Relaxed surfaces of SnCu2SeS2 (Cc)

Miller indices refer to the conventional cell with roughly a = 6.7 Å, b = 11.7 Å, c = 6.7 Å, beta = 109.4°. A slab's termination, or an adsorbate's site, needn't be the most stable one. Unless it was free, the lattice is the bulk crystal's, which may come from another functional.

A (001) slab (8 Cu, 8 S, 4 Se and 4 Sn atoms), relaxed in RPBE with the first 16 atoms held:
24
Lattice="6.9116 0 0 -3.4558 5.988 0 0 0 25.0075" pbc="T T F"
Se -2.23 4.861 5.86
S 4.499 0.998 6.018
S 1.219 3.108 6.031
Sn -0.008 1.042 6.571
Cu 3.428 2.917 6.737
Cu 0.07 5.005 6.732
S 3.516 2.864 9.157
S -0.126 4.989 9.155
Se 0.068 1.135 9.299
Sn 2.232 4.847 9.896
Cu 2.497 0.973 10.088
Cu -1.259 3.169 10.084
S 2.169 0.999 12.42
S -1.101 3.124 12.422
Se 2.363 4.853 12.564
Sn 4.527 1.141 13.161
Cu 1.024 2.843 13.357
Cu -2.047 5.008 13.375
S 1.157 3.023 15.682
S -2.285 5.033 15.678
Se 4.64 1.112 15.825
Cu 0.159 1.035 15.881
Cu 3.376 3.193 15.904
Sn -0.083 4.859 17.039

A (001) slab with H added as an adsorbate (8 Cu, 1 H, 8 S, 4 Se and 4 Sn atoms), relaxed in RPBE with the first 16 atoms held:
25
Lattice="6.9116 0 0 -3.4558 5.988 0 0 0 25.0075" pbc="T T F"
Sn -0.095 4.855 5.475
Cu 0.157 1.035 6.631
Cu 3.37 3.188 6.607
Se 4.635 1.108 6.684
S 1.151 3.023 6.833
S -2.295 5.031 6.838
Cu 1.036 2.819 9.159
Cu -2.12 5.015 9.155
Sn 4.527 1.141 9.347
Se 2.363 4.853 9.943
S 2.169 0.999 10.088
S -1.101 3.124 10.085
Cu 2.497 0.973 12.42
Cu -1.259 3.169 12.424
Sn 2.232 4.847 12.612
Se 0.068 1.135 13.208
S 3.518 2.871 13.332
S -0.135 4.986 13.341
Cu 3.375 3.089 15.699
Cu -0.002 4.838 15.699
Sn 0.212 1.038 15.89
S 4.525 0.997 16.286
S 1.244 3.115 16.597
Se -2.209 4.855 16.756
H 4.586 0.978 17.641

A (001) slab with H added as an adsorbate (8 Cu, 1 H, 8 S, 4 Se and 4 Sn atoms), relaxed in RPBE with the first 16 atoms held:
25
Lattice="6.9116 0 0 -3.4558 5.988 0 0 0 25.0075" pbc="T T F"
Sn -0.095 4.855 5.475
Cu 0.157 1.035 6.631
Cu 3.37 3.188 6.607
Se 4.635 1.108 6.684
S 1.151 3.023 6.833
S -2.295 5.031 6.838
Cu 1.036 2.819 9.159
Cu -2.12 5.015 9.155
Sn 4.527 1.141 9.347
Se 2.363 4.853 9.943
S 2.169 0.999 10.088
S -1.101 3.124 10.085
Cu 2.497 0.973 12.42
Cu -1.259 3.169 12.424
Sn 2.232 4.847 12.612
Se 0.068 1.135 13.208
S 3.521 2.868 13.346
S -0.151 4.999 13.303
Cu -0.257 4.439 15.499
Cu 3.509 3.101 15.712
Sn 0.206 1.091 15.904
H 4.313 0.189 16.373
S 1.316 3.158 16.5
S 4.778 1.401 16.819
Se -2.176 4.945 16.809

A (001) slab with H added as an adsorbate (8 Cu, 1 H, 8 S, 4 Se and 4 Sn atoms), relaxed in RPBE with the first 16 atoms held:
25
Lattice="6.9116 0 0 -3.4558 5.988 0 0 0 25.0075" pbc="T T F"
Sn -0.095 4.855 5.475
Cu 0.157 1.035 6.631
Cu 3.37 3.188 6.607
Se 4.635 1.108 6.684
S 1.151 3.023 6.833
S -2.295 5.031 6.838
Cu 1.036 2.819 9.159
Cu -2.12 5.015 9.155
Sn 4.527 1.141 9.347
Se 2.363 4.853 9.943
S 2.169 0.999 10.088
S -1.101 3.124 10.085
Cu 2.497 0.973 12.42
Cu -1.259 3.169 12.424
Sn 2.232 4.847 12.612
Se 0.068 1.135 13.208
S 3.517 2.863 13.345
S -0.126 4.988 13.339
Cu 3.287 2.746 15.702
Cu 0.27 5.039 15.701
Sn -0.118 1.227 15.886
Se -2.253 4.909 16.384
S 4.481 1.018 16.607
S 1.203 3.134 16.597
H -2.325 5.034 17.864
